Relaxed structures from a DFT study of the D513 Ni2Al3(11-20) / 7.4 Cl atoms per nm² / D513 Ni2Al3(11-20) junction

They can include metastable forms and reference structures, such as a clean host or a free molecule. Learned potentials proposed many of the starting structures, and made any amorphous part.

The stack (Al63Cl5Ni42), relaxed in r2SCAN under constraints:
110
Lattice="8.4749 0 0 2.8852 7.9687 0 0 0 37" pbc="T T F"
Al 6.545 0.737 6.5
Ni 0.538 1.246 6.5
Al 2.84 1.992 6.5
Ni 5.142 2.738 6.5
Al 7.61 3.247 6.5
Al 3.751 4.721 6.5
Ni 6.218 5.231 6.5
Al 8.52 5.977 6.5
Ni 10.822 6.722 6.5
Al 4.815 7.232 6.5
Al 0 0 8.503
Ni 2.302 0.746 8.503
Al 4.77 1.255 8.503
Al 9.385 2.729 8.503
Ni 3.378 3.239 8.503
Al 5.68 3.984 8.503
Ni 7.982 4.73 8.503
Al 1.975 5.239 8.503
Al 6.591 6.714 8.503
Ni 9.058 7.223 8.503
Al 3.765 4.691 10.402
Al 4.836 7.279 10.439
Al 6.552 0.743 10.517
Ni 0.524 1.255 10.521
Al 2.837 1.998 10.507
Ni 5.152 2.725 10.504
Al 7.62 3.253 10.509
Ni 6.19 5.23 10.546
Al 8.488 6.013 10.48
Ni 10.846 6.727 10.513
Al 1.931 5.228 12.356
Ni 4.326 5.938 12.412
Ni 2.299 0.706 12.493
Al 4.772 1.284 12.49
Al 9.406 2.732 12.523
Ni 3.403 3.297 12.502
Al 5.757 3.901 12.537
Ni 8.025 4.741 12.532
Al 6.632 6.712 12.5
Ni 9.005 7.227 12.516
Al 11.322 7.923 12.576
Al 6.653 0.724 14.436
Ni 0.525 1.293 14.396
Al 7.544 3.225 14.422
Al 3.896 4.648 14.394
Al 2.867 1.964 14.473
Al 8.521 5.98 14.503
Al 4.814 7.301 14.479
Ni 5.139 2.659 14.689
Ni 6.203 5.292 14.702
Ni 7.246 7.965 14.747
Cl 2.06 5.381 15.475
Al 4.548 1.377 16.794
Cl 2.15 2.214 16.84
Al 5.659 3.945 16.78
Al 6.573 6.642 16.761
Cl 7.953 3.111 17.011
Cl 8.318 0.028 17.78
Cl 10.08 5.108 18.212
Ni 5.883 5.373 18.795
Ni 7.035 7.95 18.83
Ni 5.025 2.631 18.956
Al 6.449 0.644 19.089
Al 2.745 1.936 19.126
Al 3.67 4.631 19.13
Al 4.595 7.339 19.069
Al 7.276 3.402 19.179
Al 8.238 5.962 19.185
Ni 6.926 1.957 21.029
Al 9.25 2.658 21.007
Ni 4.128 5.976 21.048
Al 6.442 6.646 21.04
Ni 2.131 0.656 21.109
Al 4.54 1.364 21.126
Ni 3.11 3.334 21.057
Al 5.484 3.941 21.149
Ni 8.784 7.327 21.064
Ni 7.88 4.653 21.198
Al 10.23 5.377 21.226
Al 11.157 7.903 21.218
Al 6.392 0.692 23.11
Ni 8.742 1.41 23.089
Al 2.724 1.959 23.15
Ni 9.765 3.904 23.094
Al 3.641 4.625 23.111
Ni 5.954 5.389 23.059
Ni 6.961 7.898 23.059
Al 7.303 3.345 23.166
Al 8.388 5.948 23.193
Al 4.526 7.345 23.176
Al 4.483 1.405 25.11
Ni 6.951 1.915 25.11
Al 9.252 2.66 25.11
Ni 3.079 3.406 25.11
Al 5.547 3.916 25.11
Al 10.163 5.39 25.11
Ni 4.156 5.899 25.11
Al 6.458 6.645 25.11
Ni 8.759 7.39 25.11
Al 11.227 7.9 25.11
Al 6.412 0.668 27.113
Ni 8.714 1.414 27.113
Al 2.707 1.923 27.113
Al 7.323 3.398 27.113
Ni 9.791 3.907 27.113
Al 3.618 4.653 27.113
Ni 5.919 5.398 27.113
Al 8.387 5.908 27.113
Al 4.528 7.382 27.113
Ni 6.996 7.891 27.113

The stack (Al63Cl5Ni42), relaxed in r2SCAN under constraints:
110
Lattice="8.4749 0 0 2.8852 7.9687 0 0 0 37" pbc="T T F"
Al 6.545 0.737 6.5
Ni 0.538 1.246 6.5
Al 2.84 1.992 6.5
Ni 5.142 2.738 6.5
Al 7.61 3.247 6.5
Al 3.751 4.721 6.5
Ni 6.218 5.231 6.5
Al 8.52 5.977 6.5
Ni 10.822 6.722 6.5
Al 4.815 7.232 6.5
Al 0 0 8.503
Ni 2.302 0.746 8.503
Al 4.77 1.255 8.503
Al 9.385 2.729 8.503
Ni 3.378 3.239 8.503
Al 5.68 3.984 8.503
Ni 7.982 4.73 8.503
Al 1.975 5.239 8.503
Al 6.591 6.714 8.503
Ni 9.058 7.223 8.503
Al 3.757 4.684 10.391
Al 4.833 7.275 10.438
Al 6.551 0.739 10.525
Ni 0.527 1.249 10.534
Al 2.832 1.993 10.509
Ni 5.154 2.725 10.505
Al 7.617 3.248 10.504
Ni 6.179 5.223 10.549
Al 8.484 6.006 10.479
Ni 10.838 6.73 10.522
Al 1.919 5.213 12.351
Ni 4.281 5.924 12.386
Ni 2.319 0.685 12.536
Al 4.736 1.28 12.466
Al 9.396 2.719 12.525
Ni 3.414 3.305 12.482
Ni 8.016 4.719 12.529
Al 6.625 6.675 12.48
Ni 8.996 7.222 12.531
Al 5.774 3.879 12.559
Al 11.323 7.921 12.589
Al 6.629 0.785 14.374
Ni 0.54 1.327 14.413
Al 3.909 4.663 14.387
Al 4.833 7.251 14.439
Al 2.82 2.033 14.496
Al 7.584 3.252 14.52
Al 8.524 5.968 14.487
Ni 7.184 7.961 14.631
Ni 5.104 2.663 14.701
Ni 6.266 5.28 14.776
Cl 1.986 5.202 15.467
Cl 4.127 7.657 16.743
Al 4.717 1.338 16.763
Al 5.593 4.021 16.767
Al 6.525 6.717 16.775
Cl 6.997 0.457 16.955
Cl 9.278 2.717 17.764
Cl 10.295 5.656 18.215
Ni 5.006 2.767 18.798
Ni 6.041 5.354 18.806
Ni 4.107 0.108 18.931
Al 6.386 0.807 19.133
Al 2.7 2.103 19.069
Al 7.416 3.39 19.099
Al 3.718 4.725 19.113
Al 4.723 7.345 19.087
Al 8.294 6.049 19.189
Ni 2.242 0.755 21.042
Al 8.355 0.024 21.087
Al 4.596 1.476 21.13
Ni 7.028 2.041 21.054
Al 9.326 2.747 21.102
Ni 3.158 3.431 21.051
Al 5.554 3.997 21.112
Ni 7.914 4.694 21.144
Ni 4.188 6.021 21.06
Al 6.51 6.711 21.066
Ni 8.826 7.424 21.063
Al 10.28 5.457 21.234
Ni 4.146 0.002 23.065
Al 6.483 0.733 23.094
Ni 8.821 1.451 23.089
Ni 9.828 3.985 23.123
Al 3.71 4.681 23.107
Ni 6.016 5.444 23.057
Al 4.582 7.409 23.145
Al 2.784 2.018 23.151
Al 7.371 3.405 23.164
Al 8.438 6.006 23.18
Al 4.549 1.461 25.106
Ni 7.017 1.971 25.106
Al 9.319 2.716 25.106
Ni 3.145 3.462 25.106
Al 5.613 3.971 25.106
Al 10.229 5.446 25.106
Ni 4.222 5.955 25.106
Al 6.524 6.701 25.106
Ni 8.826 7.446 25.106
Al 11.293 7.956 25.106
Al 6.478 0.724 27.109
Ni 8.78 1.47 27.109
Al 2.773 1.979 27.109
Al 7.389 3.453 27.109
Ni 9.857 3.963 27.109
Al 3.684 4.709 27.109
Ni 5.986 5.454 27.109
Al 8.453 5.964 27.109
Al 4.594 7.438 27.109
Ni 7.062 7.947 27.109

The stack (Al63Cl5Ni42), relaxed in r2SCAN under constraints:
110
Lattice="8.4749 0 0 2.8852 7.9687 0 0 0 37" pbc="T T F"
Al 6.545 0.737 6.5
Ni 0.538 1.246 6.5
Al 2.84 1.992 6.5
Ni 5.142 2.738 6.5
Al 7.61 3.247 6.5
Al 3.751 4.721 6.5
Ni 6.218 5.231 6.5
Al 8.52 5.977 6.5
Ni 10.822 6.722 6.5
Al 4.815 7.232 6.5
Al 0 0 8.503
Ni 2.302 0.746 8.503
Al 4.77 1.255 8.503
Al 9.385 2.729 8.503
Ni 3.378 3.239 8.503
Al 5.68 3.984 8.503
Ni 7.982 4.73 8.503
Al 1.975 5.239 8.503
Al 6.591 6.714 8.503
Ni 9.058 7.223 8.503
Al 3.759 4.688 10.39
Al 4.837 7.281 10.438
Al 6.554 0.742 10.526
Ni 0.528 1.253 10.525
Al 2.832 1.996 10.512
Ni 5.158 2.729 10.507
Al 7.622 3.251 10.513
Al 8.488 6.006 10.484
Ni 10.838 6.732 10.523
Ni 6.182 5.226 10.553
Al 1.92 5.212 12.353
Ni 4.278 5.939 12.384
Ni 2.32 0.684 12.539
Al 4.741 1.286 12.467
Al 9.387 2.706 12.548
Ni 3.422 3.314 12.476
Ni 8.025 4.723 12.548
Al 6.637 6.677 12.479
Ni 9.003 7.224 12.548
Al 5.783 3.884 12.568
Al 11.326 7.943 12.579
Al 6.628 0.798 14.384
Al 3.906 4.675 14.373
Al 4.867 7.231 14.419
Ni 0.547 1.305 14.462
Al 2.83 2.043 14.473
Al 7.595 3.25 14.548
Al 8.538 5.97 14.519
Ni 4.313 0.002 14.633
Ni 5.103 2.684 14.711
Ni 6.275 5.278 14.799
Cl 2.021 5.199 15.505
Cl 3.966 7.878 16.424
Al 4.623 1.406 16.783
Al 5.49 4.085 16.781
Al 6.48 6.769 16.778
Cl 6.885 0.573 17.079
Cl 9.096 2.818 17.81
Cl 10.084 5.751 18.22
Ni 4.828 2.883 18.835
Ni 5.849 5.475 18.774
Ni 3.922 0.214 18.927
Al 2.52 2.205 19.09
Al 3.534 4.857 19.124
Al 4.551 7.455 19.131
Al 6.203 0.917 19.193
Al 7.237 3.518 19.15
Al 8.109 6.156 19.236
Al 8.179 0.143 21.124
Ni 2.069 0.875 21.09
Ni 6.847 2.164 21.097
Al 9.153 2.862 21.141
Ni 2.986 3.548 21.07
Al 5.378 4.123 21.14
Ni 4.001 6.13 21.105
Al 6.328 6.825 21.103
Ni 8.647 7.532 21.112
Al 4.416 1.591 21.163
Ni 7.753 4.811 21.207
Al 10.105 5.573 21.274
Ni 3.972 0.12 23.105
Al 6.306 0.854 23.137
Ni 8.644 1.572 23.13
Al 3.536 4.796 23.148
Ni 5.843 5.561 23.1
Al 2.61 2.137 23.191
Al 7.192 3.523 23.208
Ni 9.655 4.102 23.163
Al 8.265 6.126 23.227
Al 4.406 7.527 23.184
Al 8.235 0.109 25.149
Al 4.376 1.583 25.149
Ni 6.844 2.093 25.149
Al 9.145 2.839 25.149
Ni 2.972 3.584 25.149
Al 5.44 4.094 25.149
Al 10.056 5.568 25.149
Ni 4.049 6.077 25.149
Al 6.351 6.823 25.149
Ni 8.653 7.569 25.149
Ni 4.004 0.101 27.152
Al 6.305 0.846 27.152
Ni 8.607 1.592 27.152
Al 2.6 2.101 27.152
Al 7.216 3.576 27.152
Ni 9.684 4.085 27.152
Al 3.511 4.831 27.152
Ni 5.812 5.576 27.152
Al 8.28 6.086 27.152
Al 4.421 7.56 27.152

The stack (Al63Cl5Ni42), relaxed in r2SCAN under constraints:
110
Lattice="8.4749 0 0 2.8852 7.9687 0 0 0 37" pbc="T T F"
Al 6.545 0.737 6.5
Ni 0.538 1.246 6.5
Al 2.84 1.992 6.5
Ni 5.142 2.738 6.5
Al 7.61 3.247 6.5
Al 3.751 4.721 6.5
Ni 6.218 5.231 6.5
Al 8.52 5.977 6.5
Ni 10.822 6.722 6.5
Al 4.815 7.232 6.5
Al 0 0 8.503
Ni 2.302 0.746 8.503
Al 4.77 1.255 8.503
Al 9.385 2.729 8.503
Ni 3.378 3.239 8.503
Al 5.68 3.984 8.503
Ni 7.982 4.73 8.503
Al 1.975 5.239 8.503
Al 6.591 6.714 8.503
Ni 9.058 7.223 8.503
Al 6.532 0.733 10.5
Ni 0.546 1.252 10.453
Al 2.867 1.968 10.498
Ni 5.148 2.74 10.516
Al 7.587 3.245 10.485
Al 3.746 4.724 10.512
Ni 6.21 5.232 10.509
Al 8.509 5.976 10.505
Ni 10.813 6.713 10.491
Al 4.822 7.232 10.513
Al 8.463 0.022 12.424
Al 9.388 2.716 12.388
Ni 2.347 0.751 12.537
Al 4.792 1.293 12.5
Ni 3.375 3.245 12.521
Al 5.652 4.02 12.529
Ni 7.972 4.717 12.517
Al 1.96 5.239 12.52
Al 6.57 6.688 12.508
Ni 9.013 7.233 12.516
Al 7.488 3.223 14.327
Ni 0.447 1.206 14.353
Al 3.829 4.785 14.389
Ni 10.897 6.763 14.361
Al 6.581 0.726 14.496
Al 2.852 2.001 14.508
Al 8.568 5.981 14.498
Al 4.777 7.257 14.515
Ni 4.231 0.013 14.714
Ni 5.117 2.719 14.717
Ni 6.27 5.291 14.7
Cl 9.502 2.984 15.603
Al 4.72 1.387 16.792
Al 5.639 4.067 16.799
Al 6.823 6.614 16.815
Cl 9.16 5.851 16.984
Cl 3.376 4.965 17.065
Cl 0.077 0.067 17.87
Cl 1.175 2.937 18.346
Ni 5.393 2.656 18.841
Ni 4.238 0.088 18.855
Ni 6.26 5.416 19.029
Al 6.683 0.7 19.15
Al 4.837 7.402 19.145
Al 3.051 2.068 19.245
Al 7.584 3.414 19.214
Al 4.01 4.633 19.23
Al 8.534 6.112 19.22
Ni 2.499 0.713 21.136
Al 4.838 1.39 21.104
Ni 7.148 2.061 21.131
Ni 8.17 4.709 21.139
Al 2.036 5.382 21.082
Ni 4.359 6.082 21.087
Al 5.795 4.102 21.221
Al 6.742 6.68 21.194
Ni 9.159 7.384 21.199
Al 0.128 0.138 21.289
Al 1.052 2.665 21.283
Ni 3.405 3.385 21.262
Ni 4.322 0.142 23.127
Ni 5.326 2.65 23.128
Al 7.641 3.414 23.182
Ni 1.517 4.134 23.162
Al 3.977 4.693 23.235
Al 8.557 6.08 23.225
Ni 2.543 6.629 23.161
Al 4.892 7.345 23.179
Al 6.756 0.695 23.252
Al 2.893 2.092 23.26
Al 0.055 0.14 25.18
Ni 2.523 0.649 25.18
Al 4.825 1.395 25.18
Ni 7.126 2.141 25.18
Al 1.119 2.65 25.18
Al 5.735 4.124 25.18
Ni 8.203 4.634 25.18
Al 2.03 5.379 25.18
Ni 4.332 6.125 25.18
Al 6.799 6.635 25.18
Ni 4.286 0.149 27.183
Al 6.754 0.658 27.183
Al 2.895 2.132 27.183
Ni 5.363 2.642 27.183
Al 7.665 3.387 27.183
Ni 9.966 4.133 27.183
Al 3.959 4.642 27.183
Al 8.575 6.117 27.183
Ni 2.568 6.626 27.183
Al 4.87 7.372 27.183

The stack (Al63Cl5Ni42), relaxed in r2SCAN under constraints:
110
Lattice="8.4749 0 0 2.8852 7.9687 0 0 0 37" pbc="T T F"
Al 6.545 0.737 6.5
Ni 0.538 1.246 6.5
Al 2.84 1.992 6.5
Ni 5.142 2.738 6.5
Al 7.61 3.247 6.5
Al 3.751 4.721 6.5
Ni 6.218 5.231 6.5
Al 8.52 5.977 6.5
Ni 10.822 6.722 6.5
Al 4.815 7.232 6.5
Al 0 0 8.503
Ni 2.302 0.746 8.503
Al 4.77 1.255 8.503
Al 9.385 2.729 8.503
Ni 3.378 3.239 8.503
Al 5.68 3.984 8.503
Ni 7.982 4.73 8.503
Al 1.975 5.239 8.503
Al 6.591 6.714 8.503
Ni 9.058 7.223 8.503
Al 6.536 0.735 10.516
Ni 0.546 1.255 10.492
Al 2.85 1.991 10.507
Ni 5.148 2.736 10.512
Al 7.612 3.244 10.513
Al 3.771 4.723 10.486
Ni 6.211 5.228 10.518
Al 8.492 5.999 10.499
Ni 10.813 6.715 10.454
Al 4.826 7.234 10.501
Al 1.969 5.25 12.392
Al 2.895 7.942 12.427
Ni 2.345 0.732 12.519
Al 4.788 1.278 12.511
Al 9.398 2.726 12.521
Ni 3.385 3.249 12.521
Al 5.7 3.951 12.533
Ni 7.981 4.72 12.524
Al 6.565 6.673 12.506
Ni 9.011 7.215 12.539
Al 3.863 4.742 14.337
Ni 0.46 1.201 14.366
Al 7.527 3.177 14.387
Ni 10.91 6.756 14.357
Al 6.578 0.705 14.519
Al 2.785 1.986 14.499
Al 8.499 5.966 14.511
Al 4.773 7.236 14.501
Ni 5.082 2.673 14.708
Ni 6.235 5.239 14.721
Ni 7.124 7.956 14.728
Cl 1.83 4.992 15.62
Al 4.528 1.343 16.828
Al 5.736 3.884 16.802
Al 6.62 6.578 16.794
Cl 2.191 2.106 17.017
Cl 7.987 2.986 17.068
Cl 11.229 7.908 17.896
Cl 10.238 4.988 18.372
Ni 6.005 5.305 18.82
Ni 7.061 7.854 18.892
Ni 5.132 2.529 19.047
Al 4.649 7.222 19.142
Al 6.499 0.518 19.202
Al 2.849 1.868 19.22
Al 7.376 3.321 19.235
Al 3.827 4.532 19.258
Al 8.331 5.893 19.278
Ni 2.299 0.519 21.11
Al 4.654 1.192 21.141
Ni 6.966 1.904 21.107
Al 9.364 2.496 21.199
Ni 3.279 3.201 21.217
Ni 8.03 4.504 21.219
Al 10.343 5.208 21.192
Ni 4.179 5.924 21.161
Al 6.55 6.469 21.227
Ni 8.931 7.171 21.246
Al 5.627 3.948 21.262
Al 11.288 7.919 21.317
Ni 5.151 2.463 23.158
Al 7.496 3.186 23.201
Ni 9.84 3.921 23.194
Ni 2.364 6.457 23.218
Al 4.717 7.167 23.208
Ni 7.035 7.921 23.155
Al 6.577 0.512 23.274
Al 2.703 1.899 23.252
Al 3.804 4.497 23.266
Al 8.381 5.878 23.271
Ni 2.353 0.459 25.209
Al 4.655 1.205 25.209
Ni 6.957 1.951 25.209
Al 0.949 2.46 25.209
Al 5.565 3.934 25.209
Ni 8.033 4.444 25.209
Al 10.335 5.189 25.209
Ni 4.162 5.935 25.209
Al 6.63 6.444 25.209
Al 11.245 7.919 25.209
Al 6.584 0.468 27.212
Al 2.725 1.942 27.212
Ni 5.193 2.451 27.212
Al 7.495 3.197 27.212
Ni 9.797 3.943 27.212
Al 3.79 4.452 27.212
Al 8.405 5.926 27.212
Ni 2.398 6.436 27.212
Al 4.7 7.181 27.212
Ni 7.002 7.927 27.212

The stack (Al63Cl5Ni42), relaxed in r2SCAN under constraints:
110
Lattice="8.4749 0 0 2.8852 7.9687 0 0 0 37" pbc="T T F"
Al 6.545 0.737 6.5
Ni 0.538 1.246 6.5
Al 2.84 1.992 6.5
Ni 5.142 2.738 6.5
Al 7.61 3.247 6.5
Al 3.751 4.721 6.5
Ni 6.218 5.231 6.5
Al 8.52 5.977 6.5
Ni 10.822 6.722 6.5
Al 4.815 7.232 6.5
Al 0 0 8.503
Ni 2.302 0.746 8.503
Al 4.77 1.255 8.503
Al 9.385 2.729 8.503
Ni 3.378 3.239 8.503
Al 5.68 3.984 8.503
Ni 7.982 4.73 8.503
Al 1.975 5.239 8.503
Al 6.591 6.714 8.503
Ni 9.058 7.223 8.503
Al 6.541 0.739 10.49
Ni 0.554 1.257 10.489
Al 2.854 1.988 10.501
Ni 5.153 2.742 10.501
Al 7.612 3.246 10.514
Al 3.747 4.722 10.515
Ni 6.206 5.225 10.501
Al 8.505 5.979 10.501
Ni 10.806 6.711 10.489
Al 4.818 7.229 10.49
Al 8.474 -0.001 12.421
Ni 2.35 0.73 12.519
Al 4.791 1.297 12.469
Al 9.4 2.727 12.509
Ni 3.375 3.248 12.52
Al 5.679 3.984 12.529
Ni 7.983 4.718 12.52
Al 1.958 5.24 12.509
Al 6.568 6.67 12.468
Ni 9.008 7.237 12.519
Ni 10.888 6.759 14.35
Al 6.586 0.743 14.442
Ni 0.469 1.207 14.35
Al 7.533 3.205 14.379
Al 3.824 4.76 14.381
Al 4.772 7.221 14.44
Al 2.806 2.004 14.479
Al 8.551 5.961 14.48
Ni 5.114 2.687 14.627
Ni 6.243 5.277 14.627
Ni 7.121 7.967 14.6
Al 4.62 1.373 16.723
Al 5.677 3.98 16.723
Al 6.731 6.588 16.723
Cl 2.201 2.069 16.84
Cl 9.147 5.887 16.844
Cl 8.047 2.992 16.921
Cl 3.302 4.965 16.918
Cl 11.353 7.963 17.756
Ni 5.188 2.549 18.912
Ni 6.158 5.409 18.912
Ni 7.116 7.963 18.855
Al 6.593 0.628 19.018
Al 2.886 1.964 19.031
Al 7.425 3.361 19.03
Al 3.921 4.596 19.028
Al 8.46 5.992 19.032
Al 4.752 7.329 19.018
Ni 2.298 0.693 20.936
Ni 3.334 3.292 20.919
Ni 8.011 4.665 20.92
Ni 9.047 7.264 20.936
Ni 7.058 1.969 20.971
Al 9.424 2.705 21.019
Al 5.672 3.978 20.978
Al 1.921 5.252 21.019
Ni 4.287 5.988 20.97
Al 11.353 7.962 21.013
Al 4.7 1.256 21.058
Al 6.644 6.701 21.058
Ni 0.494 1.267 22.988
Al 2.832 1.983 22.987
Ni 5.169 2.714 22.962
Al 7.612 3.282 23.043
Al 3.732 4.674 23.043
Ni 6.174 5.242 22.962
Al 8.513 5.973 22.987
Ni 10.85 6.689 22.988
Al 6.526 0.686 23.054
Al 4.818 7.27 23.053
Ni 2.293 0.739 24.997
Al 4.761 1.248 24.997
Al 9.377 2.722 24.997
Ni 3.369 3.232 24.997
Al 5.671 3.978 24.997
Ni 7.973 4.723 24.997
Al 1.966 5.233 24.997
Al 6.582 6.707 24.997
Ni 9.05 7.216 24.997
Al 11.351 7.962 24.997
Al 6.537 0.73 27
Ni 0.529 1.24 27
Al 2.831 1.985 27
Ni 5.133 2.731 27
Al 7.601 3.24 27
Al 3.742 4.715 27
Ni 6.21 5.224 27
Al 8.511 5.97 27
Ni 10.813 6.715 27
Al 4.806 7.225 27

The stack (Al63Cl5Ni42), relaxed in r2SCAN under constraints:
110
Lattice="8.4749 0 0 2.8852 7.9687 0 0 0 37" pbc="T T F"
Al 6.545 0.737 6.5
Ni 0.538 1.246 6.5
Al 2.84 1.992 6.5
Ni 5.142 2.738 6.5
Al 7.61 3.247 6.5
Al 3.751 4.721 6.5
Ni 6.218 5.231 6.5
Al 8.52 5.977 6.5
Ni 10.822 6.722 6.5
Al 4.815 7.232 6.5
Al 0 0 8.503
Ni 2.302 0.746 8.503
Al 4.77 1.255 8.503
Al 9.385 2.729 8.503
Ni 3.378 3.239 8.503
Al 5.68 3.984 8.503
Ni 7.982 4.73 8.503
Al 1.975 5.239 8.503
Al 6.591 6.714 8.503
Ni 9.058 7.223 8.503
Al 3.764 4.692 10.417
Al 4.831 7.272 10.445
Al 6.561 0.744 10.51
Ni 0.54 1.247 10.536
Al 2.828 2.002 10.51
Ni 5.143 2.725 10.5
Al 7.623 3.246 10.506
Ni 6.184 5.229 10.547
Al 8.488 6.006 10.47
Ni 10.843 6.726 10.529
Al 1.92 5.211 12.356
Ni 4.306 5.944 12.449
Ni 2.326 0.699 12.543
Al 4.745 1.295 12.45
Al 9.399 2.701 12.544
Ni 3.387 3.286 12.529
Al 5.741 3.899 12.531
Ni 8.018 4.712 12.499
Al 6.61 6.689 12.489
Ni 9.006 7.228 12.483
Al 11.334 7.939 12.592
Al 6.628 0.752 14.373
Al 7.568 3.226 14.42
Al 3.874 4.648 14.424
Al 8.466 5.984 14.424
Ni 4.302 0.053 14.486
Ni 0.502 1.285 14.48
Al 2.769 2.012 14.605
Al 4.792 7.309 14.574
Ni 5.152 2.679 14.691
Ni 6.217 5.225 14.719
Cl 1.979 5.375 15.436
Ni 2.277 0.647 16.736
Al 4.379 1.68 16.731
Al 5.95 3.836 16.789
Al 6.252 6.509 16.764
Cl 8.411 2.91 16.97
Cl 8.603 7.108 17.238
Cl 2.944 7.867 17.852
Cl 1.986 4.787 18.189
Ni 5.285 2.543 18.903
Ni 6.128 5.119 18.905
Al 3.046 1.654 18.991
Al 4.911 7.203 19
Al 6.597 0.533 19.113
Al 7.563 3.205 19.077
Al 3.905 4.44 19.179
Al 8.438 5.837 19.19
Ni 2.422 0.487 21.03
Al 4.773 1.119 21.004
Ni 7.111 1.858 21.022
Ni 4.325 5.879 21.019
Al 1.022 2.438 21.094
Ni 3.396 3.087 21.106
Al 5.74 3.877 21.143
Ni 8.136 4.436 21.071
Al 2.01 5.128 21.082
Al 6.674 6.437 21.128
Ni 9.101 7.118 21.084
Al 2.962 7.868 21.19
Ni 5.269 2.403 23.031
Ni 7.165 7.867 23.036
Al 2.815 1.84 23.147
Al 7.61 3.145 23.094
Ni 1.476 3.875 23.079
Al 3.925 4.444 23.133
Al 8.502 5.829 23.147
Ni 2.472 6.402 23.078
Al 4.833 7.119 23.093
Al 6.7 0.458 23.155
Ni 2.468 0.407 25.091
Al 4.77 1.153 25.091
Ni 7.072 1.899 25.091
Al 1.065 2.408 25.091
Al 5.68 3.882 25.091
Ni 8.148 4.392 25.091
Al 1.975 5.137 25.091
Ni 4.277 5.883 25.091
Al 6.745 6.392 25.091
Al 2.886 7.866 25.091
Al 6.699 0.416 27.094
Al 2.84 1.89 27.094
Ni 5.308 2.399 27.094
Al 7.61 3.145 27.094
Ni 1.437 3.891 27.094
Al 3.905 4.4 27.094
Al 8.52 5.874 27.094
Ni 2.513 6.384 27.094
Al 4.815 7.129 27.094
Ni 7.117 7.875 27.094

The stack (Al63Cl5Ni42), relaxed in r2SCAN under constraints:
110
Lattice="8.4749 0 0 2.8852 7.9687 0 0 0 37" pbc="T T F"
Al 6.545 0.737 6.5
Ni 0.538 1.246 6.5
Al 2.84 1.992 6.5
Ni 5.142 2.738 6.5
Al 7.61 3.247 6.5
Al 3.751 4.721 6.5
Ni 6.218 5.231 6.5
Al 8.52 5.977 6.5
Ni 10.822 6.722 6.5
Al 4.815 7.232 6.5
Al 0 0 8.503
Ni 2.302 0.746 8.503
Al 4.77 1.255 8.503
Al 9.385 2.729 8.503
Ni 3.378 3.239 8.503
Al 5.68 3.984 8.503
Ni 7.982 4.73 8.503
Al 1.975 5.239 8.503
Al 6.591 6.714 8.503
Ni 9.058 7.223 8.503
Al 3.757 4.686 10.412
Al 4.831 7.271 10.45
Al 6.555 0.737 10.515
Ni 0.531 1.252 10.526
Al 2.84 1.997 10.508
Ni 5.154 2.726 10.502
Al 7.617 3.252 10.505
Ni 6.183 5.227 10.55
Al 8.492 6.004 10.483
Ni 10.841 6.725 10.519
Al 1.926 5.227 12.355
Ni 2.329 0.706 12.519
Al 4.758 1.289 12.455
Al 9.416 2.737 12.492
Ni 3.394 3.304 12.535
Al 5.745 3.899 12.533
Ni 4.308 5.91 12.46
Al 6.636 6.695 12.46
Ni 8.025 4.728 12.55
Ni 9.002 7.222 12.553
Al 11.324 7.914 12.557
Ni 0.531 1.313 14.326
Al 6.634 0.762 14.386
Al 7.544 3.219 14.402
Al 4.833 7.284 14.428
Al 2.866 1.976 14.501
Al 3.835 4.655 14.459
Al 8.55 5.956 14.51
Ni 6.213 5.291 14.642
Ni 7.198 7.943 14.614
Ni 5.143 2.676 14.653
Cl 1.958 5.293 15.733
Al 4.714 1.319 16.738
Al 5.695 3.949 16.736
Al 6.586 6.659 16.727
Cl 4.141 7.4 16.775
Cl 7.068 0.254 16.931
Cl 2.244 2.371 16.871
Cl 8.097 3.26 16.893
Ni 5.132 2.717 18.895
Ni 6.078 5.317 18.863
Ni 7.046 7.912 18.882
Al 6.425 0.685 19.021
Al 2.873 1.974 18.991
Al 7.429 3.358 19.026
Al 3.757 4.661 19.008
Al 8.411 5.969 19.023
Al 4.739 7.273 18.984
Al 10.321 5.315 20.814
Ni 2.292 0.648 20.869
Ni 6.984 2.014 20.896
Ni 8.005 4.609 20.939
Ni 4.163 6.027 20.924
Al 8.4 0.071 21.003
Al 4.637 1.33 20.951
Al 9.357 2.593 21.001
Ni 3.249 3.318 20.965
Al 5.606 4.051 21.029
Al 6.559 6.586 21.023
Ni 8.917 7.313 20.977
Ni 4.129 0.069 22.932
Ni 5.151 2.591 22.93
Ni 9.827 4.059 22.896
Ni 10.818 6.569 22.895
Al 6.58 0.633 23.018
Al 2.701 2.026 23.012
Al 7.485 3.321 22.96
Al 3.782 4.623 23.013
Al 8.382 6.005 23.016
Al 4.683 7.309 22.954
Al 8.345 0.074 24.954
Ni 2.338 0.584 24.954
Al 4.639 1.33 24.954
Ni 6.941 2.075 24.954
Al 9.409 2.585 24.954
Al 5.55 4.059 24.954
Ni 8.018 4.568 24.954
Al 10.32 5.314 24.954
Ni 4.146 6.06 24.954
Al 6.614 6.569 24.954
Ni 4.101 0.083 26.957
Al 6.569 0.592 26.957
Al 2.71 2.067 26.957
Ni 5.178 2.576 26.957
Al 7.479 3.322 26.957
Ni 9.781 4.067 26.957
Al 3.774 4.577 26.957
Al 8.39 6.051 26.957
Ni 2.383 6.56 26.957
Al 4.685 7.306 26.957
